Relaxed crystal structures

AgTaN2 (R-3m), relaxed in HSE06:
{"group": "R-3m", "cell": {"a": 3.143, "c": 18.844}, "sites": [["Ag", "3a", 0, 0, 0], ["Ta", "3b", 0, 0, 0.5], ["N", "6c", 0, 0, 0.1114]]}

AgThNSe (P4/nmm), relaxed in HSE06:
{"group": "P4/nmm", "origin": 2, "cell": {"a": 4.092, "c": 9.509}, "sites": [["Th", "2c", 0.25, 0.25, 0.1196], ["Ag", "2b", 0.75, 0.25, 0.5], ["Se", "2c", 0.25, 0.25, 0.6967], ["N", "2a", 0.75, 0.25, 0]]}

AgCuTh2N2S2 (P-4m2), relaxed in HSE06:
{"group": "P-4m2", "cell": {"a": 4.014, "c": 8.88}, "sites": [["Th", "2g", 0, 0.5, 0.1314], ["Ag", "1d", 0, 0, 0.5], ["Cu", "1c", 0.5, 0.5, 0.5], ["S", "2g", 0, 0.5, 0.6793], ["N", "1a", 0, 0, 0], ["N", "1b", 0.5, 0.5, 0]]}

AgThNb2O3N3 (R3), relaxed in HSE06:
{"group": "R3", "cell": {"a": 5.65, "c": 14.054}, "sites": [["Ag", "3a", 0, 0, 0.265], ["Th", "3a", 0, 0, 0.7765], ["Nb", "3a", 0, 0, 0.0142], ["Nb", "3a", 0, 0, 0.4933], ["O", "9b", 0.561, 0.0122, 0.2362], ["N", "9b", 0.4215, 0.0019, 0.7445]]}

NaAgTa2N4 (P-3m1), relaxed in HSE06:
{"group": "P-3m1", "cell": {"a": 3.128, "c": 11.942}, "sites": [["Ag", "1a", 0, 0, 0], ["Na", "1b", 0, 0, 0.5], ["Ta", "2d", "1/3", "2/3", 0.2634], ["N", "2c", 0, 0, 0.1761], ["N", "2d", "2/3", "1/3", 0.354]]}

KAgTa2N4 (P-3m1), relaxed in HSE06:
{"group": "P-3m1", "cell": {"a": 3.146, "c": 12.638}, "sites": [["K", "1a", 0, 0, 0], ["Ag", "1b", 0, 0, 0.5], ["Ta", "2d", "1/3", "2/3", 0.2518], ["N", "2c", 0, 0, 0.3336], ["N", "2d", "1/3", "2/3", 0.8334]]}

NaAgPa2N4 (P-3m1), relaxed in HSE06:
{"group": "P-3m1", "cell": {"a": 3.581, "c": 11.688}, "sites": [["Ag", "1a", 0, 0, 0], ["Na", "1b", 0, 0, 0.5], ["Pa", "2d", "1/3", "2/3", 0.2581], ["N", "2c", 0, 0, 0.1779], ["N", "2d", "2/3", "1/3", 0.3462]]}

AgCuPa2N4 (P-6m2), relaxed in HSE06:
{"group": "P-6m2", "cell": {"a": 3.615, "c": 11.609}, "sites": [["Ag", "1a", 0, 0, 0], ["Cu", "1f", "2/3", "1/3", 0.5], ["Pa", "2h", "1/3", "2/3", 0.2595], ["N", "2g", 0, 0, 0.1791], ["N", "2i", "2/3", "1/3", 0.3407]]}

Ag3Cu3Pa4Ta2N12 (P-62m), relaxed in HSE06:
{"group": "P-62m", "cell": {"a": 5.98, "c": 11.793}, "sites": [["Ag", "3f", 0.3339, 0, 0], ["Cu", "3g", 0.6729, 0, 0.5], ["Ta", "2e", 0, 0, 0.26], ["Pa", "4h", "1/3", "2/3", 0.2594], ["N", "6i", 0.3144, 0, 0.1764], ["N", "6i", 0.6858, 0, 0.3432]]}

TlAgPa2N4 (P-3m1), relaxed in r2SCAN:
{"group": "P-3m1", "cell": {"a": 3.617, "c": 12.553}, "sites": [["Ag", "1a", 0, 0, 0], ["Tl", "1b", 0, 0, 0.5], ["Pa", "2d", "1/3", "2/3", 0.2395], ["N", "2c", 0, 0, 0.165], ["N", "2d", "2/3", "1/3", 0.3186]]}

AgAuPa2N4 (R-3m), relaxed in HSE06:
{"group": "R-3m", "cell": {"a": 3.623, "c": 35.774}, "sites": [["Ag", "3a", 0, 0, 0], ["Au", "3b", 0, 0, 0.5], ["Pa", "6c", 0, 0, 0.2491], ["N", "6c", 0, 0, 0.0581], ["N", "6c", 0, 0, 0.4432]]}

AgPa3O2N4 (R-3m), relaxed in r2SCAN:
{"group": "R-3m", "cell": {"a": 3.751, "c": 36.65}, "sites": [["Pa", "3a", 0, 0, 0], ["Ag", "3b", 0, 0, 0.5], ["Pa", "6c", 0, 0, 0.2472], ["N", "6c", 0, 0, 0.3091], ["O", "6c", 0, 0, 0.0664], ["N", "6c", 0, 0, 0.4437]]}

AgThPa2N5 (R3m), relaxed in r2SCAN:
{"group": "R3m", "cell": {"a": 3.743, "c": 36.606}, "sites": [["Ag", "3a", 0, 0, 0], ["Th", "3a", 0, 0, 0.166], ["Pa", "3a", 0, 0, 0.4121], ["Pa", "3a", 0, 0, 0.5849], ["N", "3a", 0, 0, 0.0572], ["N", "3a", 0, 0, 0.775], ["N", "3a", 0, 0, 0.5138], ["N", "3a", 0, 0, 0.2298], ["N", "3a", 0, 0, 0.9444]]}

AgPa3N4S2 (R3m), relaxed in r2SCAN:
{"group": "R3m", "cell": {"a": 3.869, "c": 39.715}, "sites": [["Ag", "3a", 0, 0, 0.8503], ["Pa", "3a", 0, 0, 0.005], ["Pa", "3a", 0, 0, 0.4132], ["Pa", "3a", 0, 0, 0.5964], ["N", "3a", 0, 0, 0.3582], ["N", "3a", 0, 0, 0.6499], ["N", "3a", 0, 0, 0.0657], ["N", "3a", 0, 0, 0.9419], ["S", "3a", 0, 0, 0.789], ["S", "3a", 0, 0, 0.2176]]}

AgPa3N4Se2 (R3m), relaxed in r2SCAN:
{"group": "R3m", "cell": {"a": 3.896, "c": 41.277}, "sites": [["Ag", "3a", 0, 0, 0.8448], ["Pa", "3a", 0, 0, 0.0002], ["Pa", "3a", 0, 0, 0.4051], ["Pa", "3a", 0, 0, 0.595], ["N", "3a", 0, 0, 0.3525], ["N", "3a", 0, 0, 0.6462], ["N", "3a", 0, 0, 0.0584], ["N", "3a", 0, 0, 0.9397], ["Se", "3a", 0, 0, 0.7834], ["Se", "3a", 0, 0, 0.2142]]}

AgPa3N4SeS (R3m), relaxed in HSE06:
{"group": "R3m", "cell": {"a": 3.86, "c": 40.455}, "sites": [["Ag", "3a", 0, 0, 0.8488], ["Pa", "3a", 0, 0, 0.0004], ["Pa", "3a", 0, 0, 0.4063], ["Pa", "3a", 0, 0, 0.5942], ["N", "3a", 0, 0, 0.353], ["N", "3a", 0, 0, 0.646], ["N", "3a", 0, 0, 0.0596], ["N", "3a", 0, 0, 0.9393], ["Se", "3a", 0, 0, 0.7856], ["S", "3a", 0, 0, 0.2167]]}

AgPa3N4S2 (R3m), relaxed in HSE06:
{"group": "R3m", "cell": {"a": 3.85, "c": 39.681}, "sites": [["Ag", "3a", 0, 0, 0.8451], ["Pa", "3a", 0, 0, 0.0003], ["Pa", "3a", 0, 0, 0.4078], ["Pa", "3a", 0, 0, 0.5924], ["N", "3a", 0, 0, 0.3533], ["N", "3a", 0, 0, 0.6454], ["N", "3a", 0, 0, 0.0605], ["N", "3a", 0, 0, 0.9377], ["S", "3a", 0, 0, 0.7834], ["S", "3a", 0, 0, 0.2139]]}

AgPa3N4S2 (I-4m2), relaxed in HSE06:
{"group": "I-4m2", "cell": {"a": 3.79, "c": 23.019}, "sites": [["Pa", "2a", 0, 0, 0], ["Pa", "4e", 0, 0, 0.3908], ["Ag", "2c", 0, 0.5, 0.25], ["N", "4f", 0, 0.5, 0.0609], ["N", "4f", 0, 0.5, 0.9402], ["S", "4e", 0, 0, 0.1731]]}

AgPa3N4S2 (P-3m1), relaxed in HSE06:
{"group": "P-3m1", "cell": {"a": 3.847, "c": 12.721}, "sites": [["Pa", "1a", 0, 0, 0], ["Ag", "1b", 0, 0, 0.5], ["Pa", "2d", "1/3", "2/3", 0.232], ["N", "2d", "1/3", "2/3", 0.0644], ["N", "2c", 0, 0, 0.1918], ["S", "2d", "2/3", "1/3", 0.3689]]}
